Relaxed structures from a DFT study of Si on Ge's site at the 90° Shockley partial in Ge (Fd-3m)

They can include metastable forms and reference structures, such as a clean host or a free molecule. Learned potentials proposed many of the starting structures, and made any amorphous part.

The defect in the dipole's cell (Ge575Si, charge -2), relaxed in r2SCAN:
576
Lattice="19.6782 -19.7375 0.0104 21.9969 19.7375 -0.0297 0 0 16.0607" pbc="T T T"
Ge 20.508 -16.859 0.017
Ge 22.789 -16.021 0.013
Ge 15.735 -13.571 0.02
Ge 22.696 -13.564 0.012
Ge 18.052 -12.741 0.02
Ge 24.975 -12.696 0.008
Ge 11.009 -10.301 0.015
Ge 18.021 -10.273 0.015
Ge 24.948 -10.254 0.006
Ge 20.342 -9.454 0.013
Ge 20.373 -6.991 0.012
Ge 27.266 -6.997 -0.001
Ge 15.728 -6.16 0.005
Ge 22.697 -6.166 0.009
Ge 29.572 -6.194 0.02
Ge 8.613 -6.146 0.002
Ge 29.618 -3.75 0.027
Ge 15.831 -3.69 0.003
Ge 22.805 -3.705 0.009
Ge 3.824 -2.881 0.011
Ge 18.204 -2.88 0.005
Ge 25.136 -2.88 0.001
Ge 18.524 -0.428 0.006
Ge 1.128 0.412 0.03
Ge 35.526 2.813 0.009
Ge 21.156 2.868 -0.007
Ge 14.36 3.016 0.009
Ge 30.625 3.581 0.047
Ge 23.502 3.699 -0.005
Ge 37.827 3.7 0.003
Ge 16.663 3.763 -0.003
Ge 30.652 6.082 0.015
Ge 16.723 6.199 -0.001
Ge 23.614 6.161 -0.009
Ge 33 6.931 -0.005
Ge 19.028 7.003 -0.008
Ge 25.955 6.971 -0.004
Ge 25.985 9.441 -0.011
Ge 12.159 9.456 -0.016
Ge 19.048 9.451 -0.005
Ge 14.455 10.261 0.015
Ge 21.351 10.279 -0.014
Ge 28.317 10.259 0.003
Ge 21.314 12.736 -0.016
Ge 28.29 12.737 -0.016
Ge 16.72 13.504 -0.016
Ge 23.618 13.561 -0.02
Ge 23.519 16.022 -0.02
Ge 18.884 16.833 -0.021
Ge 31.938 -3 0.125
Ge 3.494 -0.417 0.076
Ge 7.95 0.448 0.063
Ge 14.429 12.695 0.052
Ge 13.928 0.637 0.267
Ge 32.479 -0.655 0.684
Ge 11.606 0.645 1.294
Ge 34.789 -0.635 1.728
Ge 11.044 2.998 1.833
Ge 12.195 -6.084 1.944
Ge 12.234 -3.581 1.866
Ge 24.34 0.405 1.939
Ge 8.718 7.065 1.935
Ge 17.049 -16.86 2.027
Ge 19.342 -16.019 2.027
Ge 19.235 -13.562 2.023
Ge 26.126 -13.529 1.999
Ge 14.506 -12.795 2.027
Ge 21.537 -12.736 2.019
Ge 14.503 -10.3 2.013
Ge 21.503 -10.279 2.016
Ge 28.377 -10.251 1.983
Ge 16.84 -9.464 2.025
Ge 30.69 -9.497 2.001
Ge 9.839 -9.44 2.025
Ge 23.805 -9.443 2.016
Ge 30.682 -7.078 2.01
Ge 16.874 -6.984 2.023
Ge 23.831 -6.992 2.016
Ge 9.843 -6.932 2.006
Ge 19.219 -6.171 2.022
Ge 26.14 -6.174 2.008
Ge 5.029 -3.691 2.023
Ge 19.327 -3.704 2.022
Ge 26.239 -3.721 2.008
Ge 35.22 -3.023 2.013
Ge 21.675 -2.876 2.014
Ge 28.551 -2.917 2.045
Ge 7.35 -2.831 2.035
Ge 14.675 -2.816 1.991
Ge 28.805 -0.458 1.966
Ge 21.969 -0.422 1.989
Ge 17.495 0.423 2.036
Ge 39.366 0.414 1.991
Ge 4.268 2.883 2.013
Ge 17.724 2.88 2.008
Ge 24.661 2.857 1.989
Ge 34.175 3.528 2.008
Ge 27.055 3.641 1.988
Ge 20.045 3.703 2.005
Ge 6.512 3.766 1.977
Ge 13.273 3.895 1.99
Ge 34.165 6.05 1.997
Ge 27.132 6.123 1.992
Ge 20.15 6.16 1.999
Ge 13.3 6.301 2.005
Ge 29.493 6.918 2.039
Ge 15.609 7.037 2.007
Ge 22.469 6.992 1.999
Ge 29.509 9.423 2.007
Ge 15.609 9.465 2.018
Ge 22.501 9.454 1.997
Ge 17.903 10.278 2.003
Ge 24.822 10.277 1.995
Ge 17.865 12.72 2.004
Ge 24.795 12.744 1.991
Ge 20.151 13.553 1.995
Ge 27.115 13.577 1.994
Ge 20.043 16.004 1.986
Ge 22.323 16.843 1.985
Ge 22.015 19.305 2
Ge 32.97 -6.285 2.104
Ge 15.183 -0.388 2.078
Ge 4.671 0.433 2.081
Ge 31.718 2.752 2.115
Ge 32.955 -3.863 2.155
Ge 7.084 -0.359 2.187
Ge 31.096 0.346 2.42
Ge 11.749 -0.363 3.597
Ge 35.758 0.348 3.833
Ge 11.127 -2.767 3.904
Ge 38.172 -0.443 3.939
Ge 27.661 0.378 3.943
Ge 9.89 3.852 3.856
Ge 9.874 6.274 3.918
Ge 20.515 -16.854 4.033
Ge 22.794 -16.014 4.031
Ge 15.728 -13.588 4.027
Ge 22.691 -13.563 4.026
Ge 18.048 -12.754 4.03
Ge 24.978 -12.731 4.018
Ge 11.007 -10.309 4.026
Ge 18.021 -10.287 4.026
Ge 24.939 -10.288 4.018
Ge 20.342 -9.464 4.025
Ge 27.231 -9.469 3.999
Ge 13.335 -9.433 4.014
Ge 20.374 -7.002 4.023
Ge 27.233 -7.042 4.013
Ge 13.351 -6.929 3.983
Ge 29.543 -6.31 4.015
Ge 22.693 -6.17 4.022
Ge 8.678 -6.062 4.024
Ge 15.711 -6.133 4.029
Ge 29.571 -3.905 4.03
Ge 36.331 -3.777 4.045
Ge 15.789 -3.651 4.033
Ge 22.802 -3.713 4.015
Ge 8.669 -3.541 4.011
Ge 3.794 -2.889 4.022
Ge 18.184 -2.866 4.033
Ge 25.124 -2.889 4.012
Ge 3.475 -0.425 4.029
Ge 25.35 -0.433 3.985
Ge 1.148 0.421 4.009
Ge 20.875 0.412 4.033
Ge 28.169 2.806 4.03
Ge 35.492 2.82 3.985
Ge 14.3 2.907 3.972
Ge 21.169 2.867 4.008
Ge 7.625 3.012 4.01
Ge 16.61 3.714 4.011
Ge 23.517 3.694 4
Ge 37.813 3.681 3.997
Ge 16.702 6.167 4.012
Ge 23.625 6.161 4
Ge 33 6.92 4.015
Ge 19.012 6.983 4.005
Ge 25.969 6.974 3.998
Ge 12.161 7.069 4.011
Ge 19.038 9.434 4.004
Ge 12.152 9.488 4.02
Ge 26.003 9.454 3.996
Ge 14.465 10.243 4.038
Ge 21.34 10.27 4.005
Ge 28.34 10.289 4.009
Ge 21.305 12.726 4.002
Ge 28.337 12.784 3.994
Ge 16.717 13.519 4.023
Ge 23.608 13.551 3.997
Ge 23.498 16.009 3.992
Ge 18.897 16.844 3.998
Ge 18.504 -0.414 4.083
Ge 14.039 0.448 4.054
Ge 30.649 6.072 4.076
Ge 14.447 12.664 4.077
Ge 31.8 -3.008 4.182
Ge 30.611 3.568 4.154
Ge 8.053 0.623 4.292
Ge 31.238 -0.656 4.725
Ge 10.364 0.635 5.33
Ge 28.917 -0.647 5.754
Ge 39.349 0.407 5.945
Ge 10.926 2.976 5.862
Ge 17.021 -16.867 6.039
Ge 19.323 -16.032 6.041
Ge 19.225 -13.571 6.041
Ge 26.124 -13.514 6.039
Ge 14.553 -12.748 6.037
Ge 21.529 -12.745 6.037
Ge 14.527 -10.27 6.018
Ge 21.492 -10.289 6.035
Ge 28.384 -10.262 6.001
Ge 16.859 -9.451 6.032
Ge 23.795 -9.461 6.026
Ge 30.684 -9.464 6.037
Ge 9.838 -9.448 6.035
Ge 16.888 -6.981 6.026
Ge 23.815 -7.013 6.03
Ge 30.677 -7.043 6.048
Ge 9.843 -6.942 6.026
Ge 19.23 -6.17 6.03
Ge 26.12 -6.207 6.022
Ge 12.191 -6.093 6.007
Ge 26.181 -3.771 6.025
Ge 5.012 -3.712 6.017
Ge 19.344 -3.709 6.027
Ge 12.219 -3.591 5.975
Ge 28.484 -3.025 6.012
Ge 21.692 -2.878 6.028
Ge 35.169 -2.925 6.031
Ge 7.315 -2.828 6.009
Ge 34.894 -0.458 5.958
Ge 21.988 -0.426 6.034
Ge 24.32 0.418 6.016
Ge 4.273 2.894 6.027
Ge 17.707 2.872 6.02
Ge 24.641 2.87 6.017
Ge 13.236 3.74 5.99
Ge 20.039 3.695 6.012
Ge 27.013 3.679 6.019
Ge 34.318 3.658 6.032
Ge 6.522 3.789 6.038
Ge 27.116 6.149 6.016
Ge 34.231 6.135 6.019
Ge 13.27 6.185 6.001
Ge 20.146 6.157 6.012
Ge 8.733 7.044 5.954
Ge 15.576 6.988 6.023
Ge 22.47 6.981 6.009
Ge 15.594 9.427 6.041
Ge 22.5 9.444 6.008
Ge 29.5 9.444 6.023
Ge 17.896 10.245 6.015
Ge 24.822 10.263 6.006
Ge 17.869 12.686 6.014
Ge 24.79 12.73 6.001
Ge 20.147 13.553 6.009
Ge 27.107 13.559 6
Ge 20.054 16.011 6.008
Ge 22.335 16.849 6.003
Ge 22.036 19.316 5.98
Ge 32.976 -6.269 6.091
Ge 32.952 -3.848 6.147
Ge 14.63 -2.818 6.066
Ge 6.805 -0.39 6.12
Ge 4.501 0.427 6.062
Ge 17.322 0.427 6.091
Ge 31.995 2.792 6.143
Ge 29.47 6.955 6.052
Ge 14.896 -0.35 6.193
Ge 32.617 0.381 6.443
Ge 10.226 -0.393 7.606
Ge 10.848 -2.804 7.909
Ge 27.948 0.34 7.859
Ge 36.038 0.379 7.93
Ge 9.891 3.838 7.903
Ge 20.508 -16.859 8.048
Ge 22.789 -16.022 8.044
Ge 22.696 -13.564 8.043
Ge 24.974 -12.696 8.039
Ge 11.009 -10.301 8.046
Ge 18.021 -10.273 8.045
Ge 24.947 -10.255 8.037
Ge 13.344 -9.457 8.029
Ge 20.343 -9.453 8.043
Ge 27.248 -9.436 8.01
Ge 13.375 -6.968 8
Ge 20.374 -6.99 8.043
Ge 27.267 -6.997 8.029
Ge 15.728 -6.16 8.035
Ge 22.698 -6.166 8.04
Ge 8.612 -6.146 8.032
Ge 36.32 -3.799 8.013
Ge 8.525 -3.669 8.018
Ge 15.832 -3.69 8.033
Ge 22.808 -3.705 8.041
Ge 3.823 -2.881 8.042
Ge 18.204 -2.88 8.035
Ge 25.141 -2.88 8.034
Ge 18.524 -0.428 8.036
Ge 25.523 -0.436 7.961
Ge 38.341 -0.438 7.989
Ge 20.857 0.416 8.018
Ge 28.214 2.808 7.986
Ge 35.526 2.817 8.042
Ge 7.674 2.914 8.02
Ge 21.156 2.868 8.024
Ge 14.36 3.016 8.04
Ge 23.502 3.699 8.025
Ge 37.828 3.702 8.034
Ge 16.662 3.763 8.027
Ge 30.653 6.08 8.046
Ge 16.722 6.2 8.031
Ge 23.614 6.16 8.021
Ge 9.867 6.26 7.961
Ge 33 6.93 8.025
Ge 12.165 7.034 8.004
Ge 19.028 7.003 8.022
Ge 25.955 6.97 8.026
Ge 25.985 9.44 8.019
Ge 12.159 9.455 8.015
Ge 19.047 9.451 8.026
Ge 21.35 10.279 8.017
Ge 28.317 10.258 8.033
Ge 21.313 12.736 8.015
Ge 28.29 12.736 8.014
Ge 16.719 13.504 8.013
Ge 23.618 13.561 8.011
Ge 23.517 16.022 8.012
Ge 18.891 16.833 8.015
Ge 15.736 -13.57 8.051
Ge 18.053 -12.74 8.051
Ge 29.573 -6.194 8.051
Ge 29.608 -3.749 8.061
Ge 3.493 -0.417 8.106
Ge 1.127 0.411 8.061
Ge 7.95 0.448 8.093
Ge 30.626 3.578 8.079
Ge 14.458 10.253 8.05
Ge 14.432 12.685 8.088
Ge 31.918 -2.987 8.193
Ge 13.927 0.638 8.297
Ge 32.481 -0.646 8.719
Ge 11.606 0.645 9.324
Ge 34.791 -0.634 9.758
Ge 12.234 -3.581 9.896
Ge 11.044 2.998 9.863
Ge 26.126 -13.529 10.03
Ge 21.537 -12.736 10.05
Ge 14.503 -10.3 10.043
Ge 21.503 -10.279 10.046
Ge 28.377 -10.251 10.013
Ge 30.69 -9.497 10.032
Ge 23.805 -9.443 10.047
Ge 30.682 -7.078 10.042
Ge 23.831 -6.992 10.046
Ge 9.843 -6.932 10.036
Ge 26.141 -6.174 10.039
Ge 12.195 -6.085 9.975
Ge 26.24 -3.722 10.044
Ge 35.216 -3.024 10.042
Ge 21.675 -2.876 10.044
Ge 14.675 -2.816 10.021
Ge 28.807 -0.456 9.998
Ge 21.969 -0.422 10.019
Ge 24.341 0.404 9.97
Ge 39.366 0.414 10.022
Ge 4.268 2.883 10.043
Ge 17.724 2.88 10.039
Ge 24.661 2.857 10.019
Ge 34.174 3.528 10.041
Ge 27.055 3.641 10.019
Ge 20.045 3.703 10.035
Ge 6.512 3.766 10.008
Ge 13.273 3.895 10.021
Ge 27.132 6.123 10.022
Ge 34.165 6.05 10.028
Ge 20.15 6.16 10.03
Ge 13.3 6.301 10.036
Ge 15.609 7.035 10.04
Ge 22.469 6.992 10.029
Ge 8.718 7.065 9.965
Ge 29.509 9.422 10.037
Ge 22.501 9.454 10.027
Ge 17.903 10.278 10.034
Ge 24.822 10.277 10.025
Ge 17.863 12.721 10.034
Ge 24.795 12.744 10.022
Ge 20.15 13.553 10.026
Ge 27.115 13.577 10.024
Ge 20.044 16.003 10.023
Ge 22.323 16.843 10.02
Ge 22.015 19.305 10.032
Ge 17.049 -16.86 10.059
Ge 19.342 -16.019 10.058
Ge 19.235 -13.561 10.054
Ge 14.506 -12.795 10.058
Ge 16.84 -9.464 10.055
Ge 9.839 -9.44 10.055
Ge 16.874 -6.984 10.054
Ge 32.97 -6.284 10.135
Ge 19.219 -6.171 10.052
Ge 5.029 -3.692 10.054
Ge 19.327 -3.704 10.052
Ge 28.552 -2.916 10.083
Ge 7.35 -2.831 10.066
Ge 15.183 -0.388 10.108
Ge 4.671 0.433 10.111
Ge 17.494 0.423 10.066
Ge 29.493 6.918 10.069
Ge 15.61 9.463 10.055
Ge 32.952 -3.862 10.204
Ge 7.084 -0.359 10.218
Ge 31.717 2.752 10.15
Ge 31.098 0.346 10.457
Ge 11.749 -0.363 11.627
Ge 11.128 -2.767 11.934
Ge 35.755 0.344 11.866
Ge 9.89 3.852 11.886
Ge 9.874 6.275 11.948
Ge 24.979 -12.73 12.049
Ge 24.94 -10.287 12.049
Ge 27.232 -9.468 12.03
Ge 13.335 -9.433 12.044
Ge 27.233 -7.041 12.044
Ge 13.351 -6.929 12.013
Ge 29.543 -6.309 12.047
Ge 22.799 -3.713 12.047
Ge 8.669 -3.541 12.042
Ge 25.12 -2.888 12.044
Ge 25.35 -0.432 12.016
Ge 38.17 -0.443 11.971
Ge 1.149 0.422 12.04
Ge 27.662 0.378 11.975
Ge 35.492 2.818 12.017
Ge 14.3 2.907 12.003
Ge 21.169 2.867 12.038
Ge 7.625 3.012 12.041
Ge 16.61 3.713 12.042
Ge 23.517 3.694 12.03
Ge 37.812 3.68 12.028
Ge 16.703 6.166 12.044
Ge 23.625 6.161 12.03
Ge 33 6.921 12.046
Ge 19.012 6.984 12.036
Ge 25.969 6.974 12.028
Ge 12.161 7.071 12.041
Ge 19.038 9.434 12.035
Ge 26.003 9.454 12.026
Ge 21.341 10.269 12.036
Ge 28.34 10.289 12.038
Ge 21.306 12.726 12.032
Ge 28.337 12.784 12.024
Ge 23.608 13.551 12.028
Ge 23.5 16.009 12.024
Ge 18.89 16.844 12.033
Ge 20.516 -16.854 12.063
Ge 22.794 -16.013 12.062
Ge 15.728 -13.589 12.058
Ge 22.692 -13.563 12.057
Ge 18.047 -12.754 12.06
Ge 11.007 -10.308 12.056
Ge 18.021 -10.287 12.056
Ge 20.342 -9.464 12.055
Ge 20.374 -7.002 12.053
Ge 22.693 -6.17 12.052
Ge 8.679 -6.062 12.054
Ge 15.711 -6.133 12.059
Ge 29.579 -3.904 12.068
Ge 36.323 -3.776 12.079
Ge 15.789 -3.651 12.063
Ge 3.796 -2.888 12.053
Ge 18.183 -2.866 12.063
Ge 3.476 -0.424 12.06
Ge 18.503 -0.414 12.113
Ge 14.039 0.447 12.085
Ge 20.875 0.412 12.063
Ge 28.169 2.806 12.062
Ge 30.648 6.074 12.107
Ge 12.153 9.489 12.051
Ge 14.464 10.249 12.072
Ge 14.443 12.672 12.114
Ge 16.715 13.52 12.052
Ge 30.61 3.571 12.186
Ge 31.817 -3.022 12.25
Ge 8.053 0.623 12.322
Ge 31.24 -0.664 12.763
Ge 10.365 0.635 13.361
Ge 28.916 -0.651 13.785
Ge 10.926 2.977 13.892
Ge 14.527 -10.269 14.049
Ge 28.388 -10.257 14.032
Ge 12.191 -6.092 14.037
Ge 5.014 -3.712 14.047
Ge 12.219 -3.591 14.005
Ge 28.482 -3.027 14.045
Ge 7.316 -2.827 14.04
Ge 34.885 -0.468 13.988
Ge 24.32 0.419 14.046
Ge 39.349 0.407 13.975
Ge 24.64 2.871 14.047
Ge 13.236 3.74 14.02
Ge 20.039 3.695 14.043
Ge 27.012 3.68 14.049
Ge 27.115 6.15 14.047
Ge 34.231 6.136 14.049
Ge 13.27 6.185 14.031
Ge 20.146 6.157 14.042
Ge 8.735 7.047 13.985
Ge 22.47 6.981 14.039
Ge 22.5 9.444 14.038
Ge 17.895 10.246 14.045
Ge 24.822 10.263 14.036
Ge 17.868 12.687 14.043
Ge 24.79 12.73 14.031
Ge 20.146 13.553 14.039
Ge 27.107 13.559 14.031
Ge 20.053 16.011 14.038
Ge 22.334 16.849 14.034
Ge 22.036 19.316 14.01
Ge 17.021 -16.867 14.07
Ge 19.324 -16.032 14.071
Ge 19.224 -13.571 14.071
Ge 26.125 -13.512 14.07
Ge 14.553 -12.747 14.067
Ge 21.529 -12.746 14.067
Ge 21.492 -10.289 14.065
Ge 16.859 -9.451 14.062
Ge 23.795 -9.461 14.057
Ge 30.688 -9.457 14.067
Ge 9.838 -9.447 14.066
Ge 16.888 -6.981 14.056
Ge 23.814 -7.013 14.06
Ge 30.684 -7.034 14.079
Ge 9.843 -6.942 14.057
Ge 19.23 -6.17 14.06
Ge 26.119 -6.208 14.052
Ge 32.975 -6.226 14.122
Ge 26.179 -3.772 14.056
Ge 19.342 -3.709 14.057
Ge 21.688 -2.877 14.058
Ge 35.133 -2.941 14.062
Ge 14.63 -2.819 14.096
Ge 21.987 -0.426 14.064
Ge 4.502 0.428 14.093
Ge 17.322 0.426 14.122
Ge 4.274 2.895 14.057
Ge 17.708 2.871 14.051
Ge 34.317 3.659 14.062
Ge 6.523 3.79 14.069
Ge 15.576 6.989 14.053
Ge 29.469 6.958 14.082
Ge 15.594 9.429 14.071
Ge 29.499 9.446 14.053
Si 32.953 -3.844 14.174
Ge 6.806 -0.389 14.151
Ge 14.896 -0.35 14.224
Ge 31.994 2.795 14.173
Ge 32.615 0.384 14.476
Ge 10.226 -0.392 15.637
Ge 10.849 -2.804 15.939
Ge 27.947 0.34 15.888
Ge 9.892 3.839 15.934
Ge 27.249 -9.436 16.041
Ge 13.375 -6.968 16.03
Ge 36.311 -3.8 16.04
Ge 8.525 -3.669 16.049
Ge 25.521 -0.436 15.991
Ge 38.34 -0.438 16.018
Ge 20.857 0.417 16.049
Ge 36.035 0.374 15.957
Ge 28.214 2.808 16.016
Ge 9.867 6.261 15.992
Ge 12.166 7.035 16.034
Ge 13.344 -9.456 16.059
Ge 7.674 2.915 16.051
